Relaxed structures from a DFT study of As on Se's site in free-standing monolayer 2H-MoSe2

They can include metastable forms and reference structures, such as a clean host or a free molecule. Learned potentials proposed many of the starting structures, and made any amorphous part.

A slab (AsMo36Se71, charge +2, net moment 1 μB), relaxed in r2SCAN+rVV10:
108
Lattice="19.822 0 0 -9.911 17.1663 0 0 0 19" pbc="T T F"
Se 0.003 1.911 7.781
Se 3.316 1.904 7.821
Se 6.613 1.904 7.841
Se 9.911 1.907 7.847
Se 13.206 1.903 7.838
Se 16.504 1.906 7.813
Se -1.65 4.767 7.835
Se 1.652 4.772 7.832
Se 4.962 4.772 7.837
Se 8.262 4.768 7.843
Se 11.559 4.769 7.842
Se 14.863 4.772 7.838
Se -3.304 7.634 7.841
Se 0 7.636 7.839
Se 3.304 7.633 7.842
Se 6.607 7.631 7.844
Se 9.912 7.631 7.848
Se 13.215 7.629 7.845
Se -4.955 10.491 7.849
Se -1.651 10.489 7.846
Se 1.649 10.491 7.845
Se 4.956 10.491 7.848
Se 8.26 10.487 7.843
Se 11.562 10.49 7.845
Se -6.601 13.347 7.839
Se -3.304 13.35 7.845
Se 3.301 13.347 7.842
Se 6.599 13.345 7.837
Se 9.912 13.349 7.841
Se 0 13.351 7.849
Se -8.258 16.212 7.83
Se -4.95 16.21 7.84
Se -1.65 16.208 7.842
Se 1.647 16.209 7.84
Se 4.952 16.21 7.841
Se 8.255 16.204 7.818
Mo -0.015 0.048 9.463
Mo 3.304 0.008 9.49
Mo 16.532 0.011 9.484
Mo 1.632 2.831 9.473
Mo 18.189 2.815 9.468
Mo 4.954 2.863 9.494
Mo 8.258 2.862 9.504
Mo 11.566 2.864 9.504
Mo 14.867 2.858 9.491
Mo -3.304 5.724 9.496
Mo 0.003 5.728 9.494
Mo 3.306 5.72 9.496
Mo 6.612 5.722 9.502
Mo 9.91 5.722 9.506
Mo 13.211 5.719 9.502
Mo -4.955 8.582 9.507
Mo -1.652 8.58 9.505
Mo 1.652 8.584 9.505
Mo 4.955 8.582 9.506
Mo 8.257 8.583 9.507
Mo 11.566 8.584 9.507
Mo -3.3 11.444 9.507
Mo -0.001 11.442 9.508
Mo 3.3 11.444 9.506
Mo 6.612 11.445 9.505
Mo 9.909 11.444 9.503
Mo 13.212 11.445 9.507
Mo -8.252 14.304 9.495
Mo -4.957 14.304 9.504
Mo -1.655 14.305 9.507
Mo 1.656 14.306 9.506
Mo 4.952 14.301 9.501
Mo 8.251 14.306 9.492
Mo -3.298 17.163 9.503
Mo -0.001 17.162 9.505
Mo 3.296 17.163 9.5
Se -1.642 4.736 11.136
Se 1.645 4.743 11.143
Se -8.279 16.238 11.137
Se 4.967 16.22 11.149
Se 8.271 16.232 11.144
As 0.004 1.912 11.219
Se 3.288 1.91 11.151
Se 6.602 1.906 11.161
Se 9.912 1.907 11.163
Se 13.219 1.904 11.16
Se 16.534 1.907 11.151
Se 4.954 4.766 11.158
Se 8.259 4.767 11.167
Se 11.563 4.768 11.167
Se 14.871 4.764 11.156
Se -3.302 7.623 11.166
Se 0.001 7.623 11.164
Se 3.302 7.622 11.164
Se 6.606 7.628 11.167
Se 9.912 7.63 11.166
Se 13.216 7.625 11.166
Se -4.956 10.491 11.167
Se -1.651 10.486 11.168
Se 1.65 10.488 11.169
Se 4.956 10.491 11.165
Se 8.261 10.491 11.168
Se 11.56 10.493 11.167
Se -6.609 13.356 11.167
Se -3.306 13.352 11.168
Se 0.001 13.353 11.165
Se 3.305 13.351 11.167
Se 6.606 13.356 11.163
Se 9.911 13.361 11.155
Se -4.962 16.219 11.158
Se -1.652 16.211 11.168
Se 1.652 16.212 11.168

A slab (AsMo36Se71, charge +2, net moment 3 μB), relaxed in r2SCAN+rVV10:
108
Lattice="19.822 0 0 -9.911 17.1663 0 0 0 19" pbc="T T F"
Se 3.315 1.897 7.84
Se 6.613 1.905 7.839
Se 9.912 1.907 7.837
Se 13.21 1.905 7.84
Se 16.508 1.897 7.84
Se -1.648 4.782 7.841
Se 1.649 4.783 7.84
Se 4.955 4.768 7.839
Se 8.26 4.768 7.836
Se 11.563 4.768 7.837
Se 14.868 4.767 7.841
Se -3.304 7.634 7.839
Se 0 7.637 7.84
Se 3.305 7.635 7.839
Se 6.608 7.629 7.836
Se 9.911 7.629 7.835
Se 13.215 7.629 7.837
Se -4.955 10.49 7.836
Se -1.651 10.492 7.837
Se 1.652 10.493 7.837
Se 4.956 10.49 7.837
Se 8.26 10.49 7.836
Se 11.563 10.49 7.837
Se -6.603 13.348 7.839
Se -3.301 13.35 7.837
Se 6.603 13.347 7.839
Se 0 13.351 7.837
Se 3.302 13.35 7.838
Se 9.911 13.352 7.84
Se -8.245 16.208 7.841
Se -4.949 16.208 7.84
Se -1.649 16.211 7.837
Se 1.65 16.211 7.838
Se 4.95 16.209 7.842
Se 8.245 16.207 7.84
Se 0.001 1.906 7.851
Mo 9.911 -0.001 9.498
Mo 1.671 2.872 9.503
Mo 4.964 2.858 9.498
Mo 8.262 2.861 9.498
Mo 11.56 2.861 9.498
Mo 14.86 2.857 9.5
Mo 18.151 2.87 9.504
Mo -3.304 5.73 9.499
Mo 0.001 5.737 9.507
Mo 3.305 5.73 9.498
Mo 6.608 5.722 9.497
Mo 9.912 5.723 9.496
Mo 13.214 5.722 9.498
Mo -4.956 8.585 9.498
Mo -1.653 8.588 9.5
Mo 1.653 8.589 9.5
Mo 4.958 8.585 9.498
Mo 8.26 8.582 9.496
Mo 11.562 8.582 9.496
Mo -6.605 11.442 9.498
Mo -3.303 11.443 9.498
Mo 0.001 11.446 9.498
Mo 3.304 11.444 9.498
Mo 6.606 11.441 9.498
Mo 9.911 11.443 9.498
Mo -8.252 14.3 9.499
Mo -4.951 14.301 9.5
Mo -1.65 14.304 9.498
Mo 1.651 14.304 9.499
Mo 4.952 14.301 9.501
Mo 8.253 14.3 9.5
Mo 9.91 17.143 9.503
Mo -6.594 17.159 9.507
Mo -3.298 17.164 9.5
Mo 3.298 17.164 9.501
Mo 6.596 17.159 9.508
As 0 1.907 11.077
Se 3.321 1.901 11.163
Se 6.615 1.906 11.16
Se 9.911 1.907 11.159
Se 13.207 1.906 11.161
Se 16.503 1.9 11.165
Se -1.653 4.785 11.163
Se 1.655 4.786 11.163
Se 4.958 4.77 11.158
Se 8.261 4.77 11.157
Se 11.562 4.77 11.158
Se 14.864 4.77 11.158
Se -3.306 7.637 11.161
Se 0.001 7.644 11.165
Se 3.307 7.637 11.159
Se 6.61 7.629 11.157
Se 9.911 7.629 11.157
Se 13.213 7.63 11.157
Se -4.955 10.49 11.159
Se -1.652 10.494 11.16
Se 1.652 10.495 11.16
Se 4.956 10.49 11.159
Se 8.26 10.488 11.158
Se 11.563 10.489 11.157
Se -6.602 13.345 11.16
Se -3.3 13.349 11.16
Se 3.3 13.349 11.161
Se 6.603 13.344 11.161
Se 9.911 13.348 11.158
Se 0 13.351 11.16
Se -8.245 16.202 11.162
Se -4.942 16.205 11.164
Se -1.648 16.21 11.16
Se 1.648 16.21 11.161
Se 4.943 16.205 11.165
Se 8.246 16.201 11.164

A slab (AsMo36Se71, charge +2, net moment 1 μB), relaxed in r2SCAN+rVV10:
108
Lattice="19.822 0 0 -9.911 17.1663 0 0 0 19" pbc="T T F"
Se 3.316 1.898 7.838
Se 6.613 1.905 7.84
Se 9.911 1.906 7.837
Se 13.209 1.906 7.838
Se 16.507 1.897 7.837
Se -1.649 4.783 7.839
Se 1.649 4.781 7.841
Se 4.955 4.767 7.841
Se 8.259 4.768 7.837
Se 11.562 4.768 7.836
Se 14.867 4.768 7.838
Se -3.304 7.634 7.838
Se 0 7.637 7.837
Se 3.305 7.635 7.838
Se 6.608 7.628 7.838
Se 9.91 7.628 7.836
Se 13.213 7.63 7.837
Se -4.956 10.49 7.836
Se -1.652 10.493 7.836
Se 1.653 10.492 7.837
Se 4.956 10.49 7.836
Se 8.259 10.49 7.836
Se 11.563 10.489 7.836
Se -6.602 13.348 7.838
Se -3.301 13.35 7.837
Se 6.603 13.347 7.837
Se -0.001 13.351 7.836
Se 3.301 13.35 7.836
Se 9.911 13.352 7.84
Se -8.244 16.207 7.838
Se -4.95 16.209 7.841
Se -1.65 16.211 7.837
Se 1.649 16.211 7.836
Se 4.949 16.208 7.839
Se 8.246 16.207 7.839
Se 0.001 1.906 7.851
Mo 9.911 -0.001 9.498
Mo 1.674 2.869 9.503
Mo 4.963 2.856 9.499
Mo 8.263 2.861 9.499
Mo 11.56 2.862 9.497
Mo 14.861 2.858 9.497
Mo 18.147 2.872 9.502
Mo -3.306 5.73 9.497
Mo -0.001 5.739 9.506
Mo 3.305 5.731 9.499
Mo 6.608 5.721 9.498
Mo 9.911 5.721 9.497
Mo 13.215 5.721 9.497
Mo -4.956 8.585 9.497
Mo -1.652 8.588 9.498
Mo 1.652 8.588 9.499
Mo 4.957 8.586 9.498
Mo 8.26 8.583 9.497
Mo 11.56 8.582 9.496
Mo -6.606 11.442 9.498
Mo -3.304 11.444 9.497
Mo 0 11.445 9.497
Mo 3.305 11.444 9.497
Mo 6.606 11.442 9.497
Mo 9.911 11.442 9.497
Mo -8.251 14.3 9.498
Mo -4.951 14.3 9.5
Mo -1.65 14.304 9.498
Mo 1.649 14.304 9.497
Mo 4.953 14.3 9.498
Mo 8.252 14.299 9.497
Mo 9.913 17.14 9.501
Mo -6.596 17.161 9.506
Mo -3.298 17.164 9.5
Mo 3.298 17.164 9.498
Mo 6.594 17.16 9.505
As -0.004 1.907 11.071
Se 3.321 1.9 11.164
Se 6.616 1.905 11.16
Se 9.912 1.906 11.159
Se 13.207 1.906 11.158
Se 16.501 1.9 11.163
Se -1.654 4.785 11.161
Se 1.653 4.785 11.161
Se 4.957 4.769 11.158
Se 8.26 4.769 11.158
Se 11.562 4.769 11.158
Se 14.864 4.769 11.157
Se -3.305 7.636 11.159
Se 0 7.645 11.164
Se 3.306 7.637 11.16
Se 6.609 7.629 11.157
Se 9.91 7.628 11.157
Se 13.213 7.63 11.156
Se -4.956 10.489 11.158
Se -1.652 10.494 11.159
Se 1.653 10.494 11.159
Se 4.956 10.49 11.159
Se 8.259 10.489 11.158
Se 11.563 10.488 11.157
Se -6.602 13.345 11.16
Se -3.3 13.348 11.16
Se 3.3 13.35 11.159
Se 6.603 13.345 11.16
Se 9.911 13.348 11.156
Se 0 13.35 11.159
Se -8.245 16.201 11.162
Se -4.944 16.205 11.163
Se -1.648 16.21 11.16
Se 1.649 16.21 11.16
Se 4.943 16.204 11.162
Se 8.246 16.202 11.16

A slab (AsMo36Se71, charge +1), relaxed in r2SCAN+rVV10:
108
Lattice="19.822 0 0 -9.911 17.1663 0 0 0 19" pbc="T T F"
Se 0.001 1.916 7.798
Se 3.325 1.903 7.811
Se 6.613 1.905 7.842
Se 9.911 1.907 7.845
Se 13.209 1.905 7.841
Se 16.496 1.903 7.808
Se -1.645 4.765 7.845
Se 1.647 4.767 7.845
Se 4.961 4.776 7.838
Se 8.264 4.769 7.843
Se 11.557 4.769 7.842
Se 14.862 4.775 7.837
Se -3.305 7.63 7.845
Se 0 7.638 7.839
Se 3.305 7.63 7.846
Se 6.605 7.631 7.848
Se 9.911 7.634 7.848
Se 13.217 7.63 7.848
Se -4.955 10.493 7.849
Se 4.956 10.493 7.849
Se 8.261 10.489 7.847
Se 11.561 10.49 7.847
Se -6.599 13.346 7.838
Se -3.304 13.347 7.846
Se 3.303 13.346 7.845
Se 6.599 13.346 7.838
Se 0 13.351 7.849
Se 9.912 13.355 7.845
Se -8.255 16.211 7.824
Se -4.95 16.211 7.842
Se -1.646 16.206 7.84
Se 1.646 16.206 7.84
Se 4.951 16.211 7.842
Se 8.254 16.208 7.822
Se -1.649 10.487 7.851
Se 1.649 10.488 7.85
Mo -0.003 0.043 9.459
Mo 3.299 0.017 9.486
Mo 16.525 0.017 9.484
Mo 1.661 2.812 9.477
Mo 18.16 2.809 9.475
Mo 4.95 2.866 9.491
Mo 8.258 2.862 9.502
Mo 11.564 2.863 9.501
Mo 14.872 2.864 9.489
Mo 0.001 5.743 9.5
Mo 3.309 5.718 9.499
Mo 6.614 5.719 9.502
Mo 9.911 5.726 9.504
Mo 13.208 5.718 9.501
Mo 16.515 5.718 9.498
Mo -4.954 8.587 9.507
Mo -1.652 8.576 9.507
Mo 1.652 8.577 9.507
Mo 4.954 8.587 9.507
Mo 8.257 8.584 9.507
Mo 11.566 8.584 9.507
Mo -3.3 11.441 9.508
Mo 0 11.446 9.509
Mo 3.301 11.442 9.507
Mo 6.612 11.447 9.506
Mo 9.911 11.448 9.503
Mo 13.211 11.447 9.507
Mo -8.245 14.309 9.493
Mo -4.957 14.304 9.502
Mo -1.655 14.304 9.506
Mo 1.656 14.304 9.505
Mo 4.956 14.303 9.501
Mo 8.245 14.309 9.493
Mo -3.292 17.16 9.5
Mo 0 17.163 9.502
Mo 3.292 17.161 9.498
Se -1.644 4.735 11.136
Se 1.645 4.737 11.139
Se -8.274 16.24 11.136
Se -4.962 16.221 11.15
Se 4.963 16.222 11.148
Se 8.272 16.239 11.138
As -0.001 1.917 11.202
Se 3.3 1.904 11.16
Se 6.602 1.905 11.153
Se 9.912 1.908 11.159
Se 13.22 1.905 11.153
Se 16.522 1.904 11.159
Se 4.957 4.767 11.158
Se 8.262 4.766 11.164
Se 11.56 4.766 11.163
Se 14.867 4.766 11.155
Se -3.304 7.62 11.164
Se 0 7.63 11.171
Se 3.304 7.62 11.164
Se 6.605 7.627 11.163
Se 9.912 7.632 11.165
Se 13.217 7.625 11.163
Se -4.957 10.493 11.166
Se -1.65 10.486 11.166
Se 1.65 10.487 11.166
Se 4.957 10.494 11.166
Se 8.263 10.493 11.165
Se 11.559 10.493 11.165
Se -6.607 13.357 11.165
Se -3.307 13.352 11.164
Se 0 13.355 11.165
Se 3.306 13.351 11.164
Se 6.606 13.357 11.164
Se 9.911 13.368 11.151
Se -1.649 16.21 11.165
Se 1.65 16.211 11.165

A slab (AsMo36Se71, charge +1, net moment 2 μB), relaxed in r2SCAN+rVV10:
108
Lattice="19.822 0 0 -9.911 17.1663 0 0 0 19" pbc="T T F"
Se 0.002 1.907 7.787
Se 3.31 1.905 7.826
Se 6.613 1.904 7.841
Se 9.912 1.906 7.849
Se 13.21 1.904 7.841
Se 16.513 1.905 7.826
Se -1.653 4.775 7.825
Se 1.652 4.776 7.825
Se 4.958 4.769 7.841
Se 8.261 4.768 7.846
Se 11.562 4.768 7.846
Se 14.864 4.77 7.84
Se -3.304 7.635 7.84
Se 0 7.635 7.841
Se 3.304 7.635 7.841
Se 6.608 7.63 7.846
Se 9.911 7.629 7.849
Se 13.214 7.63 7.845
Se -4.955 10.49 7.849
Se -1.651 10.492 7.844
Se 1.652 10.493 7.845
Se 4.955 10.491 7.848
Se 8.258 10.489 7.845
Se 11.563 10.489 7.846
Se -6.602 13.347 7.841
Se 6.602 13.348 7.84
Se 9.912 13.347 7.84
Se -3.301 13.35 7.845
Se 0 13.351 7.85
Se 3.302 13.351 7.844
Se -8.253 16.207 7.826
Se -4.95 16.209 7.841
Se -1.65 16.211 7.846
Se 1.65 16.211 7.844
Se 4.951 16.21 7.841
Se 8.254 16.208 7.826
Mo 0.001 0.033 9.468
Mo 3.301 0.001 9.49
Mo 6.609 0 9.503
Mo 13.212 -0.001 9.502
Mo 16.522 0.001 9.489
Mo -1.619 2.845 9.468
Mo 1.62 2.845 9.468
Mo 4.955 2.857 9.494
Mo 8.257 2.861 9.505
Mo 11.566 2.861 9.505
Mo 14.867 2.859 9.494
Mo -3.301 5.724 9.493
Mo 0 5.718 9.489
Mo 3.301 5.723 9.493
Mo 6.608 5.722 9.502
Mo 9.911 5.72 9.506
Mo 13.215 5.722 9.502
Mo -4.955 8.58 9.505
Mo -1.653 8.585 9.502
Mo 1.653 8.585 9.502
Mo 4.956 8.581 9.505
Mo 8.258 8.584 9.506
Mo 11.565 8.584 9.506
Mo -6.609 11.445 9.505
Mo -3.3 11.445 9.506
Mo 0 11.441 9.506
Mo 3.302 11.446 9.505
Mo 6.609 11.446 9.505
Mo 9.911 11.443 9.502
Mo -8.256 14.305 9.494
Mo -4.953 14.303 9.503
Mo -1.654 14.306 9.507
Mo 1.654 14.306 9.506
Mo 4.954 14.302 9.502
Mo 8.257 14.305 9.493
Mo 0.001 17.163 9.506
Se 3.279 1.91 11.142
Se 16.544 1.91 11.142
Se -1.641 4.746 11.143
Se 1.641 4.746 11.143
Se -8.274 16.232 11.142
Se 8.275 16.231 11.142
As 0 1.906 11.213
Se 6.601 1.906 11.162
Se 9.912 1.907 11.163
Se 13.222 1.906 11.161
Se 4.949 4.764 11.154
Se 8.257 4.768 11.165
Se 11.566 4.768 11.164
Se 14.873 4.765 11.154
Se -3.3 7.624 11.162
Se 0 7.621 11.155
Se 3.3 7.624 11.161
Se 6.606 7.627 11.164
Se 9.911 7.629 11.164
Se 13.216 7.627 11.165
Se -4.955 10.49 11.163
Se -1.651 10.488 11.166
Se 1.652 10.489 11.165
Se 4.956 10.49 11.163
Se 8.26 10.492 11.165
Se 11.561 10.492 11.165
Se -6.61 13.356 11.162
Se -3.304 13.352 11.166
Se 0 13.351 11.164
Se 3.305 13.352 11.166
Se 6.61 13.357 11.161
Se 9.911 13.358 11.155
Se -4.963 16.217 11.156
Se -1.653 16.213 11.165
Se 1.653 16.212 11.166
Se 4.964 16.216 11.155

A slab (AsMo36Se71, charge +1), relaxed in r2SCAN+rVV10:
108
Lattice="19.822 0 0 -9.911 17.1663 0 0 0 19" pbc="T T F"
Se -0.006 1.901 7.798
Se 3.305 1.904 7.826
Se 6.616 1.903 7.838
Se 9.909 1.905 7.85
Se 13.213 1.907 7.845
Se 16.524 1.904 7.843
Se -1.66 4.789 7.806
Se 1.655 4.776 7.818
Se 4.954 4.765 7.844
Se 8.258 4.769 7.847
Se 11.563 4.766 7.848
Se 14.859 4.768 7.839
Se -3.304 7.636 7.84
Se -0.001 7.633 7.843
Se 3.305 7.64 7.837
Se 6.61 7.629 7.846
Se 9.907 7.626 7.848
Se 13.211 7.633 7.842
Se -4.955 10.489 7.845
Se -1.65 10.498 7.84
Se 1.656 10.494 7.844
Se 4.954 10.489 7.849
Se 8.257 10.491 7.847
Se 11.565 10.486 7.843
Se -6.603 13.348 7.843
Se 6.608 13.35 7.847
Se 9.908 13.342 7.837
Se -3.295 13.35 7.84
Se 0.001 13.351 7.849
Se 3.304 13.355 7.849
Se -8.245 16.198 7.815
Se -4.951 16.208 7.841
Se -1.649 16.215 7.847
Se 4.948 16.207 7.839
Se 8.256 16.215 7.843
Se 1.657 16.212 7.851
Mo 0.04 0.017 9.48
Mo 6.606 0.002 9.502
Mo 13.221 0.004 9.507
Mo 1.612 2.849 9.458
Mo 4.96 2.847 9.493
Mo -1.611 2.895 9.472
Mo 8.256 2.862 9.507
Mo 11.561 2.858 9.508
Mo 14.867 2.863 9.498
Mo -3.301 5.717 9.49
Mo -0.009 5.702 9.483
Mo 3.293 5.731 9.491
Mo 6.603 5.721 9.503
Mo 9.912 5.718 9.507
Mo 13.216 5.729 9.502
Mo -1.653 8.595 9.498
Mo 1.654 8.585 9.5
Mo 4.956 8.577 9.506
Mo 8.258 8.585 9.507
Mo 11.56 8.582 9.505
Mo 14.866 8.58 9.501
Mo -6.608 11.444 9.502
Mo -3.302 11.446 9.502
Mo 0.002 11.44 9.505
Mo 3.305 11.448 9.507
Mo 6.604 11.443 9.507
Mo 9.916 11.44 9.502
Mo -4.945 14.299 9.5
Mo -1.652 14.308 9.505
Mo 1.65 14.304 9.509
Mo 4.958 14.307 9.507
Mo 8.267 14.303 9.498
Mo 11.555 14.306 9.491
Mo -6.62 17.158 9.487
Mo 0.003 17.164 9.508
Mo 6.593 17.153 9.499
Se 3.271 1.907 11.134
Se 16.554 1.917 11.134
Se 1.637 4.746 11.14
Se -0.003 7.616 11.146
Se 8.281 16.232 11.142
As -0.007 1.898 11.202
Se 6.602 1.904 11.165
Se 9.908 1.906 11.166
Se 13.222 1.912 11.165
Se -1.646 4.764 11.158
Se 4.942 4.76 11.151
Se 8.254 4.77 11.165
Se 11.568 4.768 11.163
Se 14.87 4.768 11.155
Se -3.298 7.626 11.154
Se 3.298 7.627 11.163
Se 6.607 7.626 11.165
Se 9.909 7.627 11.165
Se 13.215 7.632 11.164
Se -4.955 10.489 11.16
Se -1.652 10.492 11.164
Se 1.653 10.488 11.164
Se 4.954 10.487 11.165
Se 8.26 10.493 11.164
Se 11.566 10.489 11.164
Se -0.002 13.348 11.165
Se -6.609 13.357 11.154
Se -3.301 13.351 11.165
Se 3.305 13.354 11.167
Se 6.616 13.356 11.163
Se 9.913 13.351 11.158
Se -8.259 16.217 11.159
Se -4.965 16.213 11.152
Se -1.654 16.215 11.164
Se 1.657 16.213 11.166
Se 4.957 16.211 11.17

A slab (AsMo36Se71, net moment 1 μB), relaxed in r2SCAN+rVV10:
108
Lattice="19.822 0 0 -9.911 17.1663 0 0 0 19" pbc="T T F"
Se 0.004 1.909 7.804
Se 3.314 1.9 7.83
Se 6.611 1.905 7.849
Se 13.208 1.904 7.844
Se 16.504 1.902 7.816
Se -1.647 4.769 7.837
Se 1.65 4.779 7.832
Se 4.96 4.771 7.841
Se 14.867 4.77 7.845
Se -3.303 7.634 7.847
Se 0.001 7.637 7.843
Se 3.304 7.632 7.849
Se -6.602 13.349 7.846
Se 3.3 13.348 7.849
Se 6.601 13.346 7.844
Se 9.913 13.351 7.845
Se -8.255 16.215 7.835
Se -4.948 16.208 7.842
Se 1.647 16.209 7.848
Se 4.951 16.209 7.846
Se 8.248 16.203 7.816
Se 9.912 1.906 7.852
Se 8.261 4.767 7.851
Se 11.561 4.768 7.85
Se 6.607 7.631 7.851
Se 9.913 7.63 7.854
Se 13.216 7.629 7.854
Se -4.954 10.491 7.855
Se -1.651 10.49 7.855
Se 1.65 10.493 7.852
Se 4.955 10.491 7.852
Se 8.259 10.488 7.85
Se 11.564 10.491 7.854
Se -3.303 13.351 7.854
Se 0 13.351 7.854
Se -1.65 16.208 7.851
Mo 3.315 0.004 9.494
Mo 16.53 0.007 9.487
Mo 19.797 0.022 9.466
Mo 1.638 2.85 9.48
Mo 18.175 2.826 9.467
Mo 4.952 2.865 9.496
Mo 8.26 2.859 9.508
Mo 11.565 2.861 9.507
Mo 14.87 2.854 9.493
Mo -3.3 5.724 9.497
Mo 0.009 5.73 9.495
Mo 3.306 5.716 9.497
Mo 6.608 5.722 9.506
Mo 9.911 5.722 9.51
Mo 13.214 5.718 9.506
Mo -4.952 8.582 9.511
Mo -1.651 8.579 9.508
Mo 1.65 8.585 9.507
Mo 4.955 8.584 9.509
Mo 8.259 8.583 9.51
Mo 11.565 8.584 9.511
Mo -6.606 11.447 9.511
Mo -3.302 11.444 9.512
Mo 0 11.444 9.512
Mo 3.302 11.443 9.51
Mo 6.609 11.446 9.508
Mo 9.908 11.446 9.506
Mo -8.254 14.307 9.497
Mo -4.958 14.307 9.507
Mo -1.651 14.304 9.512
Mo 1.654 14.305 9.51
Mo 4.952 14.3 9.503
Mo 8.254 14.311 9.493
Mo -3.301 17.162 9.506
Mo -0.001 17.164 9.509
Mo 3.298 17.165 9.503
Se -1.638 4.736 11.136
Se 1.645 4.75 11.15
Se -8.279 16.24 11.136
Se 4.966 16.218 11.15
Se 8.268 16.231 11.149
As 0.009 1.912 11.196
Se 3.287 1.909 11.15
Se 6.599 1.908 11.159
Se 9.912 1.907 11.165
Se 13.222 1.905 11.16
Se 16.538 1.904 11.151
Se 4.952 4.765 11.159
Se 8.258 4.766 11.165
Se 11.565 4.767 11.167
Se 14.876 4.761 11.154
Se -3.299 7.621 11.166
Se 0.002 7.624 11.164
Se 3.301 7.62 11.16
Se 6.605 7.628 11.166
Se 9.912 7.63 11.168
Se 13.218 7.625 11.166
Se -4.955 10.49 11.169
Se -1.651 10.486 11.168
Se 1.652 10.489 11.169
Se 4.957 10.491 11.166
Se 8.26 10.492 11.167
Se 11.561 10.495 11.166
Se -6.612 13.359 11.166
Se -3.306 13.354 11.168
Se 0.002 13.352 11.169
Se 3.305 13.351 11.167
Se 6.609 13.358 11.161
Se 9.911 13.364 11.154
Se -4.959 16.216 11.162
Se -1.653 16.212 11.168
Se 1.653 16.213 11.167

A slab (AsMo36Se71, charge +1, net moment 2 μB), relaxed in HSE06:
108
Lattice="19.6876 0 0 -9.8438 17.05 0 0 0 19" pbc="T T F"
Se 0 1.894 7.757
Se 3.287 1.897 7.828
Se 6.571 1.892 7.845
Se 13.117 1.892 7.845
Se 16.401 1.896 7.827
Se -1.645 4.74 7.827
Se 1.646 4.74 7.827
Se 4.928 4.739 7.846
Se 14.76 4.739 7.846
Se -3.283 7.586 7.845
Se 0 7.583 7.848
Se 3.284 7.586 7.845
Se -6.557 13.255 7.845
Se 6.557 13.255 7.845
Se 9.844 13.254 7.846
Se -8.202 16.097 7.827
Se -4.918 16.1 7.848
Se 4.918 16.1 7.848
Se 8.202 16.096 7.827
Se 9.844 1.895 7.857
Se 8.206 4.737 7.852
Se 11.482 4.737 7.852
Se 6.565 7.579 7.852
Se 9.844 7.578 7.857
Se 13.123 7.579 7.852
Se -4.922 10.419 7.857
Se -1.641 10.422 7.85
Se 1.641 10.422 7.85
Se 4.923 10.419 7.856
Se 8.204 10.417 7.852
Se 11.485 10.417 7.852
Se -3.279 13.26 7.85
Se 0 13.261 7.857
Se 3.28 13.26 7.85
Se -1.638 16.102 7.85
Se 1.639 16.102 7.85
Mo 3.268 0.008 9.482
Mo 6.566 0.002 9.5
Mo 13.122 0.002 9.5
Mo 16.42 0.007 9.482
Mo 0 0.061 9.456
Mo -1.587 2.811 9.455
Mo 1.587 2.811 9.456
Mo 4.923 2.837 9.49
Mo 8.199 2.845 9.504
Mo 11.489 2.844 9.504
Mo 14.765 2.837 9.49
Mo -3.277 5.686 9.49
Mo 0 5.668 9.482
Mo 3.278 5.686 9.49
Mo 6.565 5.684 9.502
Mo 9.844 5.681 9.506
Mo 13.123 5.684 9.501
Mo -1.644 8.526 9.5
Mo 1.644 8.526 9.5
Mo 4.923 8.52 9.504
Mo 8.202 8.526 9.506
Mo 11.487 8.526 9.506
Mo 14.765 8.52 9.504
Mo -3.278 11.368 9.504
Mo 0 11.362 9.505
Mo 3.279 11.368 9.504
Mo 6.567 11.368 9.504
Mo 9.844 11.364 9.501
Mo 13.121 11.369 9.504
Mo -8.199 14.21 9.49
Mo -4.922 14.205 9.5
Mo -1.644 14.21 9.505
Mo 1.645 14.21 9.505
Mo 4.923 14.205 9.5
Mo 8.199 14.21 9.49
Mo 0 17.047 9.504
Se 3.251 1.899 11.127
Se 16.437 1.899 11.127
Se -1.629 4.708 11.127
Se 1.629 4.708 11.127
Se 4.916 4.733 11.144
Se 14.772 4.733 11.144
Se 0 7.563 11.141
Se 9.844 13.268 11.144
Se -8.222 16.126 11.127
Se -4.934 16.11 11.141
Se 4.935 16.11 11.141
Se 8.222 16.127 11.127
As 0 1.894 11.243
Se 6.556 1.894 11.153
Se 9.844 1.895 11.153
Se 13.132 1.894 11.153
Se 8.201 4.737 11.157
Se 11.487 4.737 11.157
Se -3.278 7.572 11.153
Se 3.278 7.572 11.153
Se 6.562 7.576 11.157
Se 9.844 7.578 11.156
Se 13.126 7.576 11.157
Se -4.923 10.419 11.153
Se -1.64 10.417 11.156
Se 1.64 10.417 11.156
Se 4.923 10.419 11.153
Se 8.205 10.421 11.157
Se 11.483 10.421 11.157
Se -6.565 13.267 11.153
Se -3.283 13.263 11.156
Se 0 13.261 11.153
Se 3.284 13.263 11.156
Se 6.566 13.266 11.153
Se -1.643 16.104 11.156
Se 1.643 16.104 11.156
